Relaxed surfaces of PdCu6Co (Fm-3m)

Miller indices refer to the conventional cell with roughly a = 7.3 Å. A slab's termination, or an adsorbate's site, needn't be the most stable one. Unless it was free, the lattice is the bulk crystal's, which may come from another functional.

A (111) slab (6 Co, 36 Cu and 6 Pd atoms), relaxed in r2SCAN with the first 16 atoms held:
48
Lattice="5.1443 0 0 0 8.9101 0 0 0 24.7807" pbc="T T F"
Pd 0 0 11.34
Cu 2.572 0 11.34
Cu 1.286 2.228 11.34
Cu 3.858 2.228 11.34
Cu 0 4.455 11.34
Pd 2.572 4.455 11.34
Cu 1.286 6.683 11.34
Cu 3.858 6.683 11.34
Cu 1.286 0.743 13.44
Cu 3.858 0.743 13.44
Co 0 2.97 13.44
Cu 2.572 2.97 13.44
Cu 1.286 5.198 13.44
Cu 3.858 5.198 13.44
Cu 0 7.425 13.44
Co 2.572 7.425 13.44
Pd 0 2.971 7.118
Pd 2.572 7.426 7.118
Cu 1.287 0.744 7.214
Cu 3.857 0.744 7.214
Cu 2.572 2.969 7.214
Cu 1.285 5.2 7.214
Cu 3.859 5.2 7.214
Cu 0 7.425 7.214
Cu 0 1.496 9.243
Cu 1.277 3.709 9.242
Cu 3.867 3.709 9.242
Cu 2.572 5.951 9.243
Cu 1.295 8.164 9.242
Cu 3.85 8.164 9.242
Co 2.572 1.486 9.26
Co 0 5.941 9.26
Cu 0 1.484 15.529
Pd 2.572 1.484 15.544
Cu 1.285 3.711 15.531
Cu 3.859 3.711 15.531
Pd 0 5.939 15.544
Cu 2.572 5.939 15.529
Cu 1.287 8.166 15.531
Cu 3.857 8.166 15.531
Cu 1.261 2.241 17.616
Cu 3.884 2.241 17.616
Cu 0 4.426 17.619
Co 2.572 4.453 17.607
Cu 1.311 6.696 17.616
Cu 3.833 6.696 17.616
Co 0 8.908 17.607
Cu 2.572 8.881 17.619

A (100) slab (4 Co, 24 Cu and 4 Pd atoms, net moment 0.1 μB), relaxed in r2SCAN with the first 16 atoms held:
32
Lattice="5.1443 0 0 0 5.1443 0 0 0 27.0114" pbc="T T F"
Cu 1.286 1.286 10.778
Cu 3.858 1.286 10.778
Cu 1.286 3.858 10.778
Cu 3.858 3.858 10.778
Pd 0 0 12.596
Cu 2.572 0 12.596
Cu 0 2.572 12.596
Co 2.572 2.572 12.596
Cu 1.286 1.286 14.415
Cu 3.858 1.286 14.415
Cu 1.286 3.858 14.415
Cu 3.858 3.858 14.415
Co 0 0 16.234
Cu 2.572 0 16.234
Cu 0 2.572 16.234
Pd 2.572 2.572 16.234
Cu 1.246 1.246 7.206
Cu 3.898 1.246 7.206
Cu 1.246 3.898 7.206
Cu 3.898 3.898 7.206
Pd 2.572 2.572 8.925
Co 0 0 8.974
Cu 2.572 0 8.962
Cu 0 2.572 8.962
Cu 1.275 1.275 18.061
Cu 3.87 1.275 18.061
Cu 1.275 3.87 18.061
Cu 3.87 3.87 18.061
Cu 2.572 0 19.783
Cu 0 2.572 19.783
Co 2.572 2.572 19.799
Pd 0 0 19.93

A (311) slab (10 Co, 60 Cu and 10 Pd atoms), relaxed in r2SCAN with the first 32 atoms held:
80
Lattice="8.9101 0 0 -2.97 9.8505 0 0 0 24.1509" pbc="T T F"
Cu 1.485 1.791 10.43
Pd 5.94 1.791 10.43
Cu 0.743 4.254 10.43
Cu 5.198 4.254 10.43
Cu 0 6.716 10.43
Pd 4.455 6.716 10.43
Cu -0.743 9.179 10.43
Cu 3.713 9.179 10.43
Co 0 0 11.527
Cu 4.455 0 11.527
Cu -0.743 2.463 11.527
Cu 3.713 2.463 11.527
Co -1.485 4.925 11.527
Cu 2.97 4.925 11.527
Cu -2.228 7.388 11.527
Cu 2.228 7.388 11.527
Cu 2.228 0.672 12.624
Cu 6.683 0.672 12.624
Pd 1.485 3.134 12.624
Cu 5.94 3.134 12.624
Cu 0.743 5.597 12.624
Cu 5.198 5.597 12.624
Pd 0 8.06 12.624
Cu 4.455 8.06 12.624
Cu 0 1.343 13.721
Co 4.455 1.343 13.721
Cu -0.743 3.806 13.721
Cu 3.713 3.806 13.721
Cu -1.485 6.269 13.721
Co 2.97 6.269 13.721
Cu -2.228 8.731 13.721
Cu 2.228 8.731 13.721
Cu 2.994 2.286 7.303
Cu 2.274 4.673 7.303
Cu 6.58 4.67 7.29
Cu 1.509 7.211 7.303
Cu 0.789 9.598 7.303
Cu 5.095 9.596 7.29
Co 7.418 2.235 7.368
Co 5.933 7.16 7.368
Pd 1.454 0.438 8.125
Pd -0.031 5.363 8.125
Cu 5.919 0.418 8.207
Cu 5.163 2.924 8.207
Cu 4.434 5.343 8.207
Cu 3.678 7.85 8.207
Cu 0.768 2.917 8.257
Cu -0.717 7.842 8.257
Cu 3.705 1.116 9.348
Cu 2.22 6.041 9.348
Cu 8.201 1.112 9.371
Co 2.992 3.588 9.378
Cu 7.448 3.607 9.371
Cu 6.716 6.037 9.371
Co 1.507 8.513 9.378
Cu 5.963 8.532 9.371
Cu 2.23 2 14.812
Cu 6.674 2.012 14.802
Cu 1.479 4.49 14.811
Pd 5.92 4.471 14.821
Cu 0.745 6.925 14.812
Cu 5.189 6.937 14.802
Cu -0.006 9.415 14.811
Pd 4.435 9.397 14.821
Cu 0.756 0.229 15.929
Cu 5.191 0.238 15.93
Cu 4.458 2.671 15.929
Cu -0.729 5.154 15.929
Cu 3.706 5.163 15.93
Cu 2.973 7.596 15.929
Co 0.05 2.703 15.952
Co -1.435 7.628 15.952
Cu 7.463 0.947 16.891
Cu 6.743 3.338 16.892
Cu 2.271 3.371 16.862
Cu 5.978 5.872 16.891
Cu 0.786 8.296 16.862
Cu 5.258 8.263 16.892
Pd 2.95 0.889 17.006
Pd 1.465 5.814 17.006

A (110) slab (4 Co, 24 Cu and 4 Pd atoms, net moment 0.4 μB), relaxed in r2SCAN with the first 16 atoms held:
32
Lattice="5.1443 0 0 0 7.2751 0 0 0 23.2825" pbc="T T F"
Cu 1.286 1.819 9.712
Cu 3.858 1.819 9.712
Cu 1.286 5.456 9.712
Cu 3.858 5.456 9.712
Cu 0 0 10.998
Co 2.572 0 10.998
Cu 0 3.638 10.998
Pd 2.572 3.638 10.998
Cu 1.286 1.819 12.284
Cu 3.858 1.819 12.284
Cu 1.286 5.456 12.284
Cu 3.858 5.456 12.284
Pd 0 0 13.57
Cu 2.572 0 13.57
Co 0 3.638 13.57
Cu 2.572 3.638 13.57
Cu 1.307 1.9 7.249
Cu 3.837 1.9 7.249
Cu 1.307 5.375 7.249
Cu 3.837 5.375 7.249
Pd 0 0 8.342
Cu 2.572 0 8.376
Co 0 3.638 8.437
Cu 2.572 3.638 8.402
Cu 1.286 1.833 14.879
Cu 3.858 1.833 14.879
Cu 1.286 5.442 14.879
Cu 3.858 5.442 14.879
Co 2.572 0 16.014
Cu 0 3.638 16.013
Cu 0 0 16.07
Pd 2.572 3.638 16.144
